Relaxed crystal structures

MgNiO2 (P4/nmm), relaxed in r2SCAN+U:
{"group": "P4/nmm", "origin": 2, "cell": {"a": 2.967, "c": 8.369}, "sites": [["Ni", "2c", 0.25, 0.25, 0.1243], ["Mg", "2c", 0.25, 0.25, 0.6278], ["O", "2c", 0.25, 0.25, 0.3753], ["O", "2c", 0.25, 0.25, 0.8761]]}
